Relaxed structures from a DFT study of Co at the coincidence interface of Cu(111) with Ta-terminated rock-salt TaN(111)

They can include metastable forms and reference structures, such as a clean host or a free molecule. Learned potentials proposed many of the starting structures, and made any amorphous part.

A periodic cell (CoCu90N27Ta36, net moment 1.6 μB), relaxed in r2SCAN with the first 31 atoms held:
154
Lattice="8.849 2.1896 0 -6.3207 6.5687 0 -0.1344 -0.0832 24.7872" pbc="T T T"
N 7.215 2.768 20.003
N 2.068 4.055 20.027
N 5.17 4.877 20.002
N -0.067 6.263 20.035
N 3.069 7.155 19.972
N 1.239 1.227 20.11
N 4.241 1.917 20.127
N -2.952 5.534 20.111
N -0.879 3.367 20.163
Ta 1.726 5.855 21.244
Ta 2.958 0.715 21.276
Ta 5.993 1.456 21.348
Ta 3.802 3.659 21.331
Ta 0.859 2.966 21.392
Ta -4.254 4.325 21.374
Ta -1.238 5.134 21.383
Ta -6.3 6.526 21.372
Ta -2.135 2.138 21.494
Cu 2.815 2.217 23.488
Cu 1.881 4.418 23.471
Cu -4.516 6.466 23.514
Cu 0.386 6.465 23.469
Cu 2.893 6.743 23.49
Cu -1.986 6.762 23.5
Cu 0.352 1.827 23.629
Cu 7.64 2.165 23.6
Cu 5.226 2.514 23.591
Cu -0.539 4.129 23.614
Cu -2.955 4.54 23.603
Cu 4.375 4.782 23.573
Cu -2.065 2.259 23.967
Cu 3.166 3.796 0.81
Cu -0.678 5.926 0.821
Cu -5.774 6.004 0.82
Cu 1.851 5.966 0.8
Cu 1.877 1.56 0.893
Cu 4.348 1.596 0.885
Cu 0.673 3.71 0.909
Cu -3.179 6.005 0.891
Cu 4.404 6.071 0.879
Cu 0.489 8.125 0.898
Cu -0.674 1.543 1.04
Cu -1.897 3.82 1.038
Cu 5.602 3.802 1.021
Cu 0.594 5.243 2.913
Cu 3.118 5.247 2.898
Cu 1.85 7.431 2.905
Cu 0.617 0.854 3
Cu 3.121 0.866 3.002
Cu 1.885 3.046 2.967
Cu 4.362 3.041 2.994
Cu 6.896 3.033 3.013
Cu -0.648 3.056 3.015
Cu -4.473 5.269 2.954
Cu -1.94 5.274 3.002
Cu 5.633 5.266 3.007
Cu -0.695 7.414 2.967
Cu -1.939 2.326 5.035
Cu 5.635 2.31 5.049
Cu 8.182 2.308 5.025
Cu -3.211 4.533 5.046
Cu -0.664 4.53 5.032
Cu 1.86 4.522 5
Cu 4.364 4.518 5.024
Cu 0.593 6.698 5.003
Cu 3.111 6.705 4.992
Cu 0.608 2.324 5.05
Cu 3.118 2.322 5.089
Cu -4.46 6.705 5.085
Cu -1.942 6.709 5.091
Cu -0.665 1.574 7.059
Cu -1.931 3.806 7.062
Cu 0.616 3.808 7.074
Cu 3.097 3.797 7.127
Cu 5.617 3.789 7.058
Cu -5.728 5.953 7.118
Cu -0.656 5.992 7.124
Cu 1.855 5.979 7.09
Cu 4.35 5.989 7.072
Cu 0.592 8.14 7.079
Cu 1.853 1.596 7.174
Cu 4.382 1.597 7.178
Cu -3.203 5.973 7.179
Cu -0.621 3.042 9.026
Cu 6.862 3.035 9.038
Cu 5.62 5.306 9.037
Cu 0.563 0.776 9.186
Cu 4.311 3.12 9.196
Cu -1.84 5.269 9.196
Cu 0.632 5.253 9.201
Cu 3.1 5.278 9.212
Cu 1.837 7.412 9.201
Cu 3.12 0.859 9.268
Cu 1.809 3.047 9.258
Cu -4.441 5.212 9.261
Cu -0.654 7.483 9.262
Cu -1.946 2.366 10.857
Cu -0.395 4.248 11.243
Cu 0.447 1.979 11.282
Cu 7.758 2.242 11.25
Cu 5.388 2.632 11.311
Co -2.838 4.656 11.328
Cu 4.495 4.899 11.285
Cu -4.412 6.591 11.344
Cu 2.954 2.329 11.36
Cu 2.021 4.525 11.388
Cu 0.516 6.561 11.391
Cu 3.008 6.846 11.389
Cu -1.857 6.864 11.362
Ta -1.973 2.345 13.322
Ta 0.198 0.164 13.464
Ta 3.095 0.869 13.548
Ta 5.988 1.52 13.539
Ta 1.018 3.071 13.526
Ta 3.903 3.707 13.525
Ta -4.089 4.514 13.461
Ta -1.164 5.26 13.494
Ta 1.807 5.94 13.681
N -0.341 1.835 14.741
N 5.682 3.336 14.672
N 1.443 7.799 14.707
N -2.404 3.971 14.753
N 3.632 5.476 14.783
N -4.494 6.185 14.792
N 2.621 2.49 14.938
N 0.384 4.625 14.893
N -1.623 6.885 14.935
Ta 2.227 4.323 15.975
Ta 0.211 6.474 15.991
Ta 7.254 2.799 16.144
Ta 3.049 7.173 16.141
Ta 1.226 1.187 16.172
Ta 4.464 2.162 16.163
Ta -0.881 3.362 16.198
Ta 5.241 4.929 16.151
Ta -2.954 5.562 16.195
N 3.09 0.869 17.18
N 1.016 3.04 17.262
N -1.107 5.266 17.253
N 3.751 3.793 17.426
N 1.735 5.872 17.491
N -0.284 7.964 17.475
N -0.026 -0.026 17.615
N -4.239 4.336 17.583
N -2.105 2.147 17.677
Ta -0.271 1.845 18.716
Ta 2.556 2.362 18.699
Ta 5.393 3.086 18.697
Ta -2.37 4.007 18.705
Ta 0.348 4.54 18.698
Ta -4.465 6.222 18.666
Ta -1.756 6.799 18.7
Ta 3.377 5.319 18.882
Ta 1.251 7.528 18.903

A periodic cell (CoCu90N27Ta36, net moment 1.7 μB), relaxed in r2SCAN with the first 31 atoms held:
154
Lattice="8.849 2.1896 0 -6.3207 6.5687 0 -0.1344 -0.0832 24.7872" pbc="T T T"
N 7.215 2.768 20.003
N 2.068 4.055 20.027
N 5.17 4.877 20.002
N -0.067 6.263 20.035
N 3.069 7.155 19.972
N 1.239 1.227 20.11
N 4.241 1.917 20.127
N -2.952 5.534 20.111
N -0.879 3.367 20.163
Ta 1.726 5.855 21.244
Ta 2.958 0.715 21.276
Ta 5.993 1.456 21.348
Ta 3.802 3.659 21.331
Ta 0.859 2.966 21.392
Ta -4.254 4.325 21.374
Ta -1.238 5.134 21.383
Ta -6.3 6.526 21.372
Ta -2.135 2.138 21.494
Cu 2.815 2.217 23.488
Cu 1.881 4.418 23.471
Cu -4.516 6.466 23.514
Cu 0.386 6.465 23.469
Cu 2.893 6.743 23.49
Cu -1.986 6.762 23.5
Cu 0.352 1.827 23.629
Cu 7.64 2.165 23.6
Cu 5.226 2.514 23.591
Cu -0.539 4.129 23.614
Cu -2.955 4.54 23.603
Cu 4.375 4.782 23.573
Cu -2.065 2.259 23.967
Cu 3.168 3.784 0.809
Cu -0.678 5.913 0.819
Cu 1.853 5.953 0.8
Cu 3.077 8.179 0.822
Cu 1.88 1.546 0.891
Cu 4.35 1.584 0.884
Cu 0.675 3.695 0.906
Cu -3.178 5.992 0.894
Cu 4.405 6.057 0.883
Cu 0.492 8.111 0.897
Cu -0.672 1.528 1.037
Cu -1.896 3.808 1.04
Cu 5.606 3.789 1.022
Cu 0.595 5.219 2.91
Cu 3.12 5.225 2.9
Cu 1.853 7.407 2.906
Cu 0.62 0.832 2.997
Cu 3.125 0.844 3.002
Cu -0.646 3.033 3.014
Cu 1.887 3.023 2.966
Cu 4.364 3.019 2.994
Cu 6.9 3.01 3.011
Cu -4.471 5.247 2.958
Cu 5.636 5.244 3.01
Cu -1.937 5.251 3.006
Cu -0.691 7.391 2.963
Cu -1.935 2.295 5.035
Cu 0.612 2.293 5.05
Cu 5.638 2.279 5.045
Cu 8.187 2.277 5.022
Cu -0.662 4.497 5.034
Cu 1.863 4.489 4.998
Cu 4.367 4.489 5.025
Cu 0.597 6.664 4.998
Cu 3.115 6.672 4.998
Cu 3.122 2.29 5.089
Cu -3.209 4.502 5.05
Cu -4.457 6.676 5.084
Cu -1.936 6.679 5.09
Cu -0.66 1.536 7.058
Cu -1.928 3.768 7.066
Cu 0.619 3.768 7.076
Cu 3.101 3.757 7.123
Cu 5.622 3.752 7.055
Cu -5.722 5.913 7.118
Cu 1.862 5.933 7.09
Cu 4.362 5.948 7.085
Cu -0.65 5.95 7.125
Cu 0.599 8.093 7.065
Cu 1.854 1.559 7.179
Cu 4.388 1.558 7.177
Cu -3.199 5.94 7.174
Cu -0.613 2.999 9.033
Cu 6.866 2.969 9.016
Cu 5.647 5.244 9.057
Cu 0.558 0.727 9.199
Cu 4.319 3.076 9.186
Cu -1.844 5.235 9.188
Cu 0.631 5.202 9.21
Cu 3.112 5.224 9.215
Cu 1.843 7.349 9.188
Cu 3.114 0.827 9.268
Cu 1.812 3.005 9.263
Cu -4.432 5.16 9.255
Cu -0.656 7.43 9.262
Cu -1.887 2.242 10.862
Cu 7.782 2.161 11.225
Co 0.545 1.902 11.334
Cu 5.408 2.562 11.288
Cu -0.389 4.176 11.26
Cu -2.795 4.513 11.282
Cu 4.515 4.837 11.293
Cu -4.361 6.5 11.348
Cu 2.999 2.301 11.351
Cu 2.023 4.483 11.392
Cu 0.505 6.505 11.392
Cu -1.866 6.787 11.367
Cu 3.02 6.784 11.385
Ta -1.936 2.362 13.324
Ta 0.211 0.184 13.425
Ta 3.103 0.873 13.55
Ta 6.006 1.517 13.536
Ta 1.007 3.067 13.509
Ta 3.915 3.705 13.533
Ta -4.08 4.547 13.484
Ta -1.137 5.263 13.518
Ta 1.82 5.954 13.677
N 5.7 3.343 14.651
N 3.646 5.481 14.743
N 1.465 7.81 14.709
N -0.326 1.825 14.758
N -2.393 3.969 14.759
N -4.508 6.209 14.802
N 2.616 2.497 14.937
N 0.413 4.639 14.914
N -1.62 6.888 14.94
Ta 2.257 4.336 15.985
Ta 0.212 6.497 16
Ta 4.469 2.169 16.148
Ta 7.244 2.799 16.138
Ta 5.223 4.925 16.145
Ta 3.054 7.146 16.137
Ta 1.244 1.2 16.194
Ta -0.872 3.365 16.206
Ta -2.957 5.558 16.189
N 3.11 0.867 17.184
N 1.023 3.055 17.263
N -1.107 5.27 17.253
N 3.754 3.781 17.443
N 1.73 5.873 17.497
N -0.291 7.972 17.484
N -0.028 -0.035 17.597
N -4.23 4.333 17.592
N -2.112 2.156 17.669
Ta -0.274 1.839 18.709
Ta 2.546 2.357 18.7
Ta 5.4 3.09 18.704
Ta -2.366 4.011 18.708
Ta 0.35 4.538 18.701
Ta -4.469 6.223 18.663
Ta -1.757 6.797 18.706
Ta 3.376 5.324 18.882
Ta 1.253 7.527 18.903

A periodic cell (CoCu90N27Ta36, net moment 1.6 μB), relaxed in r2SCAN with the first 31 atoms held:
154
Lattice="8.849 2.1896 0 -6.3207 6.5687 0 -0.1344 -0.0832 24.7872" pbc="T T T"
N 7.215 2.768 20.003
N 2.068 4.055 20.027
N 5.17 4.877 20.002
N -0.067 6.263 20.035
N 3.069 7.155 19.972
N 1.239 1.227 20.11
N 4.241 1.917 20.127
N -2.952 5.534 20.111
N -0.879 3.367 20.163
Ta 1.726 5.855 21.244
Ta 2.958 0.715 21.276
Ta 5.993 1.456 21.348
Ta 3.802 3.659 21.331
Ta 0.859 2.966 21.392
Ta -4.254 4.325 21.374
Ta -1.238 5.134 21.383
Ta -6.3 6.526 21.372
Ta -2.135 2.138 21.494
Cu 2.815 2.217 23.488
Cu 1.881 4.418 23.471
Cu -4.516 6.466 23.514
Cu 0.386 6.465 23.469
Cu 2.893 6.743 23.49
Cu -1.986 6.762 23.5
Cu 0.352 1.827 23.629
Cu 7.64 2.165 23.6
Cu 5.226 2.514 23.591
Cu -0.539 4.129 23.614
Cu -2.955 4.54 23.603
Cu 4.375 4.782 23.573
Cu -2.065 2.259 23.967
Cu 3.162 3.794 0.811
Cu -0.683 5.923 0.819
Cu -5.778 6.001 0.82
Cu 1.847 5.964 0.799
Cu 1.873 1.557 0.893
Cu 4.343 1.594 0.883
Cu 0.669 3.707 0.909
Cu -3.183 6.002 0.891
Cu 4.399 6.069 0.879
Cu 0.484 8.123 0.896
Cu -0.677 1.54 1.038
Cu -1.902 3.817 1.038
Cu 5.599 3.8 1.02
Cu 0.585 5.238 2.911
Cu 3.11 5.244 2.898
Cu 1.842 7.427 2.904
Cu 0.609 0.85 2.999
Cu 3.114 0.862 3.001
Cu 1.877 3.041 2.969
Cu 4.354 3.037 2.992
Cu 6.889 3.028 3.011
Cu -0.655 3.051 3.015
Cu -4.481 5.265 2.953
Cu -1.947 5.269 3.002
Cu 5.624 5.262 3.006
Cu -0.703 7.41 2.964
Cu -1.951 2.32 5.031
Cu 5.625 2.305 5.046
Cu 8.172 2.302 5.024
Cu -3.223 4.527 5.045
Cu -0.674 4.523 5.032
Cu 1.849 4.515 5
Cu 4.352 4.513 5.022
Cu 0.582 6.691 4.999
Cu 3.099 6.7 4.992
Cu 0.599 2.318 5.051
Cu 3.109 2.315 5.089
Cu -4.472 6.699 5.082
Cu -1.953 6.703 5.089
Cu -0.678 1.569 7.056
Cu -1.947 3.799 7.059
Cu 0.601 3.797 7.079
Cu 3.084 3.788 7.125
Cu 5.603 3.782 7.055
Cu -5.742 5.947 7.122
Cu -0.668 5.983 7.12
Cu 1.841 5.969 7.088
Cu 4.336 5.984 7.071
Cu 0.58 8.128 7.072
Cu 1.841 1.587 7.175
Cu 4.372 1.589 7.176
Cu -3.221 5.969 7.175
Cu -0.648 3.035 9.032
Cu 6.85 3.015 9.022
Cu 5.603 5.292 9.032
Cu 0.551 0.77 9.19
Cu 4.299 3.11 9.195
Cu 0.611 5.24 9.205
Cu -1.863 5.27 9.177
Cu 3.082 5.265 9.207
Cu 1.823 7.396 9.197
Cu 3.104 0.855 9.273
Cu 1.793 3.037 9.256
Cu -4.459 5.213 9.272
Cu -0.67 7.469 9.263
Cu -1.977 2.315 10.855
Cu 7.762 2.225 11.233
Cu -0.444 4.245 11.243
Cu 0.426 1.997 11.271
Cu 5.378 2.588 11.303
Cu -2.869 4.578 11.251
Cu 4.461 4.861 11.283
Cu 2.944 2.315 11.36
Cu 1.982 4.511 11.385
Co -4.444 6.598 11.412
Cu 0.501 6.555 11.394
Cu -1.878 6.815 11.361
Cu 3.004 6.822 11.383
Ta -1.951 2.356 13.325
Ta 0.22 0.159 13.427
Ta 3.095 0.857 13.548
Ta 6.002 1.52 13.544
Ta 1.023 3.068 13.523
Ta 3.907 3.709 13.529
Ta -4.092 4.548 13.474
Ta -1.144 5.269 13.512
Ta 1.817 5.944 13.677
N -0.325 1.824 14.745
N 5.693 3.342 14.658
N 1.458 7.802 14.707
N -2.4 3.974 14.753
N 3.646 5.483 14.764
N -4.503 6.199 14.815
N 2.622 2.492 14.938
N 0.397 4.628 14.903
N -1.613 6.887 14.943
Ta 2.243 4.331 15.979
Ta 0.219 6.481 16.001
Ta 4.468 2.165 16.149
Ta 7.254 2.798 16.139
Ta 5.237 4.924 16.145
Ta 3.044 7.155 16.143
Ta 1.235 1.195 16.192
Ta -0.877 3.362 16.196
Ta -2.949 5.559 16.2
N 3.105 0.87 17.183
N 1.018 3.05 17.261
N -1.103 5.264 17.257
N 3.754 3.786 17.432
N 1.733 5.869 17.501
N -0.288 7.969 17.476
N -0.028 -0.031 17.608
N -4.234 4.332 17.584
N -2.107 2.15 17.673
Ta -0.271 1.842 18.713
Ta 2.55 2.359 18.698
Ta 5.397 3.088 18.701
Ta -2.37 4.008 18.706
Ta 0.351 4.537 18.702
Ta -4.467 6.221 18.664
Ta -1.756 6.798 18.702
Ta 3.377 5.32 18.879
Ta 1.25 7.529 18.903

A periodic cell (CoCu90N27Ta36, net moment 1.7 μB), relaxed in r2SCAN with the first 31 atoms held:
154
Lattice="8.849 2.1896 0 -6.3207 6.5687 0 -0.1344 -0.0832 24.7872" pbc="T T T"
N 7.215 2.768 20.003
N 2.068 4.055 20.027
N 5.17 4.877 20.002
N -0.067 6.263 20.035
N 3.069 7.155 19.972
N 1.239 1.227 20.11
N 4.241 1.917 20.127
N -2.952 5.534 20.111
N -0.879 3.367 20.163
Ta 1.726 5.855 21.244
Ta 2.958 0.715 21.276
Ta 5.993 1.456 21.348
Ta 3.802 3.659 21.331
Ta 0.859 2.966 21.392
Ta -4.254 4.325 21.374
Ta -1.238 5.134 21.383
Ta -6.3 6.526 21.372
Ta -2.135 2.138 21.494
Cu 2.815 2.217 23.488
Cu 1.881 4.418 23.471
Cu -4.516 6.466 23.514
Cu 0.386 6.465 23.469
Cu 2.893 6.743 23.49
Cu -1.986 6.762 23.5
Cu 0.352 1.827 23.629
Cu 7.64 2.165 23.6
Cu 5.226 2.514 23.591
Cu -0.539 4.129 23.614
Cu -2.955 4.54 23.603
Cu 4.375 4.782 23.573
Cu -2.065 2.259 23.967
Cu 3.155 3.787 0.811
Cu -0.689 5.915 0.818
Cu 1.841 5.957 0.799
Cu 3.066 8.183 0.821
Cu 1.868 1.55 0.893
Cu 4.337 1.587 0.882
Cu 0.663 3.698 0.91
Cu -3.19 5.994 0.893
Cu 4.392 6.06 0.882
Cu 0.478 8.114 0.892
Cu -0.684 1.532 1.039
Cu -1.91 3.81 1.04
Cu 5.593 3.793 1.018
Cu 0.575 5.224 2.911
Cu 3.098 5.23 2.9
Cu 1.832 7.414 2.903
Cu 0.6 0.838 3
Cu 3.104 0.848 3.001
Cu -0.666 3.038 3.016
Cu 1.867 3.028 2.971
Cu 4.344 3.024 2.99
Cu 6.878 3.014 3.009
Cu 5.614 5.248 3.007
Cu -4.492 5.252 2.956
Cu -1.957 5.256 3.004
Cu -0.712 7.397 2.96
Cu -1.964 2.3 5.032
Cu 5.61 2.285 5.043
Cu 8.158 2.284 5.022
Cu -3.237 4.509 5.045
Cu -0.689 4.505 5.034
Cu 1.833 4.496 5.004
Cu 4.338 4.495 5.022
Cu 0.568 6.671 4.996
Cu 3.084 6.682 4.994
Cu 0.583 2.301 5.053
Cu 3.095 2.296 5.089
Cu -4.486 6.682 5.084
Cu -1.965 6.685 5.088
Cu -0.695 1.543 7.06
Cu -1.964 3.774 7.058
Cu 0.578 3.774 7.085
Cu 3.064 3.765 7.125
Cu 5.588 3.756 7.052
Cu -5.761 5.925 7.122
Cu 1.821 5.944 7.09
Cu -0.687 5.96 7.124
Cu 4.319 5.96 7.072
Cu 0.562 8.099 7.065
Cu 1.822 1.567 7.175
Cu 4.355 1.565 7.18
Cu -3.236 5.949 7.171
Cu -0.677 2.999 9.039
Cu 6.828 2.969 9.017
Cu 5.586 5.257 9.032
Cu 0.529 0.744 9.198
Cu 4.276 3.088 9.188
Cu -1.889 5.242 9.177
Cu 0.584 5.215 9.21
Cu 3.061 5.242 9.209
Cu 1.801 7.368 9.199
Cu 3.087 0.839 9.273
Cu 1.763 3.018 9.259
Cu -4.476 5.182 9.252
Cu -0.701 7.433 9.28
Cu -2.006 2.245 10.855
Cu -0.465 4.202 11.24
Cu -2.884 4.504 11.243
Cu 0.409 1.951 11.297
Cu 7.743 2.187 11.255
Cu 5.338 2.523 11.285
Cu 4.438 4.821 11.273
Cu -4.42 6.549 11.35
Cu 2.908 2.309 11.354
Cu 1.956 4.504 11.39
Cu 0.474 6.53 11.398
Co -1.919 6.731 11.427
Cu 2.992 6.805 11.388
Ta -1.937 2.346 13.322
Ta 0.202 0.161 13.463
Ta 3.117 0.875 13.542
Ta 6.007 1.522 13.535
Ta 1.016 3.07 13.534
Ta 3.902 3.693 13.52
Ta -4.092 4.545 13.476
Ta -1.143 5.272 13.492
Ta 1.821 5.95 13.684
N 5.686 3.345 14.658
N -2.395 3.975 14.742
N 3.649 5.472 14.748
N 1.455 7.805 14.733
N -0.331 1.826 14.756
N -4.489 6.203 14.799
N 2.627 2.496 14.943
N 0.401 4.625 14.904
N -1.615 6.886 14.94
Ta 2.25 4.332 15.979
Ta 0.219 6.471 15.992
Ta 7.241 2.81 16.144
Ta 5.234 4.934 16.144
Ta 3.068 7.152 16.139
Ta 1.247 1.197 16.185
Ta 4.474 2.167 16.16
Ta -0.878 3.366 16.197
Ta -2.955 5.553 16.19
N 3.108 0.865 17.182
N 1.02 3.05 17.258
N -1.107 5.268 17.254
N 3.759 3.789 17.44
N 1.739 5.873 17.495
N -0.28 7.962 17.47
N -0.027 -0.032 17.593
N -4.23 4.333 17.598
N -2.109 2.155 17.677
Ta -0.269 1.842 18.711
Ta 2.55 2.359 18.698
Ta 5.404 3.08 18.7
Ta -2.365 4.01 18.707
Ta 0.353 4.538 18.7
Ta -4.468 6.225 18.663
Ta -1.752 6.801 18.703
Ta 3.378 5.322 18.888
Ta 1.25 7.529 18.9

A periodic cell (CoCu90N27Ta36, net moment 1.7 μB), relaxed in r2SCAN with the first 31 atoms held:
154
Lattice="8.849 2.1896 0 -6.3207 6.5687 0 -0.1344 -0.0832 24.7872" pbc="T T T"
N 7.215 2.768 20.003
N 2.068 4.055 20.027
N 5.17 4.877 20.002
N -0.067 6.263 20.035
N 3.069 7.155 19.972
N 1.239 1.227 20.11
N 4.241 1.917 20.127
N -2.952 5.534 20.111
N -0.879 3.367 20.163
Ta 1.726 5.855 21.244
Ta 2.958 0.715 21.276
Ta 5.993 1.456 21.348
Ta 3.802 3.659 21.331
Ta 0.859 2.966 21.392
Ta -4.254 4.325 21.374
Ta -1.238 5.134 21.383
Ta -6.3 6.526 21.372
Ta -2.135 2.138 21.494
Cu 2.815 2.217 23.488
Cu 1.881 4.418 23.471
Cu -4.516 6.466 23.514
Cu 0.386 6.465 23.469
Cu 2.893 6.743 23.49
Cu -1.986 6.762 23.5
Cu 0.352 1.827 23.629
Cu 7.64 2.165 23.6
Cu 5.226 2.514 23.591
Cu -0.539 4.129 23.614
Cu -2.955 4.54 23.603
Cu 4.375 4.782 23.573
Cu -2.065 2.259 23.967
Cu 3.169 3.787 0.809
Cu -0.676 5.916 0.82
Cu -5.771 5.993 0.821
Cu 1.854 5.956 0.799
Cu 1.88 1.549 0.891
Cu 4.351 1.587 0.884
Cu 0.677 3.698 0.905
Cu -3.177 5.995 0.892
Cu 4.407 6.061 0.882
Cu 0.493 8.114 0.897
Cu -0.672 1.532 1.037
Cu -1.895 3.811 1.04
Cu 5.606 3.791 1.021
Cu 0.598 5.225 2.91
Cu 3.122 5.231 2.899
Cu 1.855 7.413 2.905
Cu 0.621 0.838 2.997
Cu 3.126 0.849 3.001
Cu -0.643 3.039 3.013
Cu 1.889 3.029 2.965
Cu 4.367 3.025 2.993
Cu 6.901 3.015 3.011
Cu 5.637 5.248 3.008
Cu -4.468 5.252 2.957
Cu -1.936 5.257 3.005
Cu -0.69 7.397 2.965
Cu -1.932 2.303 5.032
Cu 0.615 2.301 5.048
Cu 5.641 2.287 5.046
Cu 8.188 2.284 5.022
Cu -3.206 4.508 5.049
Cu -0.658 4.506 5.031
Cu 1.866 4.497 4.998
Cu 4.369 4.495 5.025
Cu 0.599 6.671 5
Cu 3.118 6.681 4.997
Cu 3.125 2.298 5.087
Cu -4.455 6.683 5.083
Cu -1.936 6.686 5.091
Cu -0.655 1.547 7.055
Cu -1.922 3.778 7.063
Cu 0.625 3.778 7.073
Cu 3.105 3.766 7.127
Cu 5.628 3.759 7.054
Cu -5.72 5.924 7.118
Cu 1.864 5.945 7.089
Cu -0.649 5.959 7.125
Cu 4.362 5.956 7.081
Cu 0.6 8.104 7.069
Cu 1.861 1.57 7.175
Cu 4.389 1.567 7.177
Cu -3.199 5.947 7.173
Cu -0.608 3.014 9.026
Cu 6.879 2.986 9.021
Cu 5.646 5.256 9.043
Cu 0.572 0.741 9.186
Cu 4.324 3.083 9.19
Cu -1.845 5.243 9.192
Cu 0.634 5.217 9.204
Cu 3.109 5.237 9.213
Cu 1.846 7.367 9.194
Cu 3.118 0.836 9.272
Cu 1.827 3.013 9.273
Cu -4.433 5.17 9.258
Cu -0.655 7.442 9.259
Cu -1.899 2.281 10.859
Cu 7.818 2.199 11.23
Cu 0.51 1.965 11.273
Cu 5.445 2.57 11.274
Cu -0.405 4.222 11.253
Cu -2.824 4.534 11.285
Cu 4.508 4.836 11.267
Cu -4.391 6.529 11.348
Co 3.03 2.322 11.422
Cu 2.007 4.493 11.389
Cu 0.511 6.542 11.391
Cu -1.873 6.8 11.363
Cu 3.023 6.788 11.392
Ta -1.961 2.362 13.329
Ta 0.212 0.168 13.456
Ta 3.086 0.882 13.544
Ta 5.984 1.514 13.532
Ta 1.013 3.073 13.529
Ta 3.893 3.702 13.49
Ta -4.099 4.534 13.498
Ta -1.148 5.261 13.515
Ta 1.808 5.949 13.682
N 5.671 3.336 14.655
N 1.443 7.81 14.7
N -0.341 1.828 14.751
N -2.402 3.973 14.76
N 3.635 5.471 14.771
N -4.506 6.2 14.811
N 2.625 2.5 14.943
N 0.388 4.63 14.908
N -1.625 6.891 14.937
Ta 2.232 4.338 15.978
Ta 0.21 6.487 15.999
Ta 7.241 2.797 16.139
Ta 5.235 4.923 16.149
Ta 3.039 7.16 16.137
Ta 1.232 1.199 16.187
Ta 4.474 2.164 16.161
Ta -0.883 3.363 16.203
Ta -2.954 5.564 16.193
N 3.097 0.87 17.184
N 1.016 3.05 17.262
N -1.108 5.269 17.255
N 3.751 3.79 17.429
N 1.732 5.873 17.498
N -0.287 7.965 17.486
N -0.029 -0.028 17.604
N -4.239 4.335 17.578
N -2.106 2.148 17.677
Ta -0.27 1.844 18.713
Ta 2.551 2.361 18.699
Ta 5.395 3.089 18.7
Ta -2.373 4.007 18.704
Ta 0.348 4.54 18.701
Ta -4.468 6.22 18.663
Ta -1.759 6.801 18.704
Ta 3.379 5.321 18.882
Ta 1.252 7.528 18.906
